Relaxed surfaces of FeCo2 (I4/mmm)

Miller indices refer to the conventional cell with roughly a = 2.8 Å, c = 8.5 Å. A slab's termination, or an adsorbate's site, needn't be the most stable one. Unless it was free, the lattice is the bulk crystal's, which may come from another functional.

A (110) slab (10 Co and 5 Fe atoms, net moment 31.7 μB), relaxed in RPBE:
15
Lattice="4.0387 0 0 -2.0194 4.3006 0 0 0 22.2175" pbc="T T F"
Fe 0 0 7.025
Co 2.019 1.438 7.158
Co 0 2.862 7.158
Fe 2.019 0 9.083
Co 0 1.398 9.072
Co 2.019 2.903 9.072
Fe 0 0 11.109
Co 2.019 1.419 11.109
Co 0 2.882 11.109
Fe 2.019 0 13.134
Co 0 1.398 13.146
Co 2.019 2.903 13.146
Co 2.019 1.438 15.06
Co 0 2.862 15.06
Fe 0 0 15.192

A (110) slab with CO2H added as an adsorbate (1 C, 30 Co, 15 Fe, 1 H and 2 O atoms, net moment 95.4 μB), relaxed in RPBE with the first 27 atoms held:
49
Lattice="-6.0581 4.3006 0 -6.0581 -4.3006 0 0 0 22.2175" pbc="T T F"
Fe -8.077 0 5.775
Fe -4.039 0 5.775
Fe 0 0 5.775
Co -8.077 -2.862 5.908
Co -4.039 -2.862 5.908
Co -6.058 -1.438 5.908
Co -6.058 1.438 5.908
Co -8.077 2.862 5.908
Co -4.039 2.862 5.908
Co -6.058 -2.903 7.822
Co -8.077 -1.398 7.822
Co -4.039 -1.398 7.822
Fe -10.097 0 7.833
Fe -6.058 0 7.833
Fe -2.019 0 7.833
Co -8.077 1.398 7.822
Co -4.039 1.398 7.822
Co -6.058 2.903 7.822
Co -10.097 -1.419 9.859
Co -6.058 -1.419 9.859
Co -2.019 -1.419 9.859
Fe -8.077 0 9.859
Fe -4.039 0 9.859
Fe 0 0 9.859
Co -10.097 1.419 9.859
Co -6.058 1.419 9.859
Co -2.019 1.419 9.859
Co -6.061 -2.898 11.869
Co -8.07 -1.387 11.921
Co -4.052 -1.398 11.887
Fe -10.084 0 11.88
Fe -6.07 -0.013 11.894
Fe -2.025 0.005 11.876
Co -8.078 1.389 11.907
Co -4.045 1.4 11.891
Co -6.062 2.9 11.886
Co -4.039 -2.867 13.782
Co -10.096 -1.432 13.79
Co -2.024 -1.425 13.792
Co -2.023 1.409 13.792
Co -6.048 1.469 13.782
Co -6.04 -1.454 13.903
Fe -12.11 0 13.907
Fe -4.04 -0.008 13.935
Fe -8.104 0.038 14.1
C -6.507 -1.087 15.719
O -7.453 -0.279 15.99
H -5.205 -2.216 16.469
O -5.91 -1.628 16.806

A (110) slab with CO2H added as an adsorbate (1 C, 30 Co, 15 Fe, 1 H and 2 O atoms, net moment 95.6 μB), relaxed in RPBE with the first 27 atoms held:
49
Lattice="-6.0581 4.3006 0 -6.0581 -4.3006 0 0 0 22.2175" pbc="T T F"
Fe -8.077 0 5.775
Fe -4.039 0 5.775
Fe 0 0 5.775
Co -8.077 -2.862 5.908
Co -4.039 -2.862 5.908
Co -6.058 -1.438 5.908
Co -6.058 1.438 5.908
Co -8.077 2.862 5.908
Co -4.039 2.862 5.908
Co -6.058 -2.903 7.822
Co -8.077 -1.398 7.822
Co -4.039 -1.398 7.822
Fe -10.097 0 7.833
Fe -6.058 0 7.833
Fe -2.019 0 7.833
Co -8.077 1.398 7.822
Co -4.039 1.398 7.822
Co -6.058 2.903 7.822
Co -10.097 -1.419 9.859
Co -6.058 -1.419 9.859
Co -2.019 -1.419 9.859
Fe -8.077 0 9.859
Fe -4.039 0 9.859
Fe 0 0 9.859
Co -10.097 1.419 9.859
Co -6.058 1.419 9.859
Co -2.019 1.419 9.859
Co -6.043 -2.896 11.897
Co -8.078 -1.396 11.898
Co -4.007 -1.407 11.915
Fe -10.089 0.011 11.897
Fe -6.059 -0.01 11.885
Fe -2.013 0.018 11.852
Co -8.071 1.388 11.898
Co -4.043 1.393 11.891
Co -6.068 2.901 11.884
Co -8.072 -2.855 13.795
Co -6.054 -1.444 13.804
Co -6.043 1.425 13.793
Co -4.053 2.829 13.782
Co -2.003 -1.4 13.852
Fe -4.035 0.007 13.936
Co -10.123 1.407 13.872
Fe -6.072 4.289 13.921
Fe -8.07 -0.048 14.026
C -8.39 2.199 15.578
O -8.81 0.974 15.691
H -1.914 -0.57 16.578
O -2.212 -1.481 16.771

A (110) slab with CO2H added as an adsorbate (1 C, 30 Co, 15 Fe, 1 H and 2 O atoms, net moment 96 μB), relaxed in RPBE with the first 27 atoms held:
49
Lattice="-6.0581 4.3006 0 -6.0581 -4.3006 0 0 0 22.2175" pbc="T T F"
Fe -8.077 0 5.775
Fe -4.039 0 5.775
Fe 0 0 5.775
Co -8.077 -2.862 5.908
Co -4.039 -2.862 5.908
Co -6.058 -1.438 5.908
Co -6.058 1.438 5.908
Co -8.077 2.862 5.908
Co -4.039 2.862 5.908
Co -6.058 -2.903 7.822
Co -8.077 -1.398 7.822
Co -4.039 -1.398 7.822
Fe -10.097 0 7.833
Fe -6.058 0 7.833
Fe -2.019 0 7.833
Co -8.077 1.398 7.822
Co -4.039 1.398 7.822
Co -6.058 2.903 7.822
Co -10.097 -1.419 9.859
Co -6.058 -1.419 9.859
Co -2.019 -1.419 9.859
Fe -8.077 0 9.859
Fe -4.039 0 9.859
Fe 0 0 9.859
Co -10.097 1.419 9.859
Co -6.058 1.419 9.859
Co -2.019 1.419 9.859
Co -6.069 -2.901 11.883
Co -8.077 -1.397 11.876
Co -4.034 -1.387 11.919
Fe -10.097 0.002 11.861
Fe -6.047 0 11.877
Fe -2.033 -0.027 11.917
Co -8.076 1.416 11.902
Co -4.034 1.387 11.902
Co -6.068 2.901 11.891
Co -8.074 -2.823 13.779
Co -10.104 -1.421 13.776
Co -6.052 -1.439 13.786
Co -10.105 1.404 13.771
Co -6.053 1.428 13.77
Fe -6.048 -4.283 13.911
Fe -8.076 -0.021 13.906
Co -8.067 2.834 13.941
Fe -4.053 0.037 14.111
O -1.996 -1.399 15.988
O -3.806 -0.029 16.095
C -2.869 -0.724 16.612
H -2.817 -0.736 17.717

A (110) slab (30 Co and 15 Fe atoms, net moment 96.3 μB), relaxed in RPBE with the first 27 atoms held:
45
Lattice="-6.0581 4.3006 0 -6.0581 -4.3006 0 0 0 22.2175" pbc="T T F"
Fe -8.077 0 5.775
Fe -4.039 0 5.775
Fe 0 0 5.775
Co -8.077 -2.862 5.908
Co -4.039 -2.862 5.908
Co -6.058 -1.438 5.908
Co -6.058 1.438 5.908
Co -8.077 2.862 5.908
Co -4.039 2.862 5.908
Co -6.058 -2.903 7.822
Co -8.077 -1.398 7.822
Co -4.039 -1.398 7.822
Fe -10.097 0 7.833
Fe -6.058 0 7.833
Fe -2.019 0 7.833
Co -8.077 1.398 7.822
Co -4.039 1.398 7.822
Co -6.058 2.903 7.822
Co -10.097 -1.419 9.859
Co -6.058 -1.419 9.859
Co -2.019 -1.419 9.859
Fe -8.077 0 9.859
Fe -4.039 0 9.859
Fe 0 0 9.859
Co -10.097 1.419 9.859
Co -6.058 1.419 9.859
Co -2.019 1.419 9.859
Co -6.061 -2.9 11.895
Co -8.078 -1.4 11.893
Co -4.039 -1.4 11.898
Fe -10.098 0.001 11.886
Fe -6.058 0 11.887
Fe -2.021 -0.001 11.889
Co -8.078 1.403 11.897
Co -4.038 1.401 11.897
Co -6.06 2.9 11.895
Co -8.081 -2.858 13.812
Co -4.041 -2.861 13.812
Co -6.059 -1.439 13.811
Co -6.061 1.441 13.81
Co -8.081 2.861 13.817
Co -4.042 2.863 13.811
Fe -8.079 -0.001 13.943
Fe -4.04 0 13.944
Fe -0.005 0 13.943
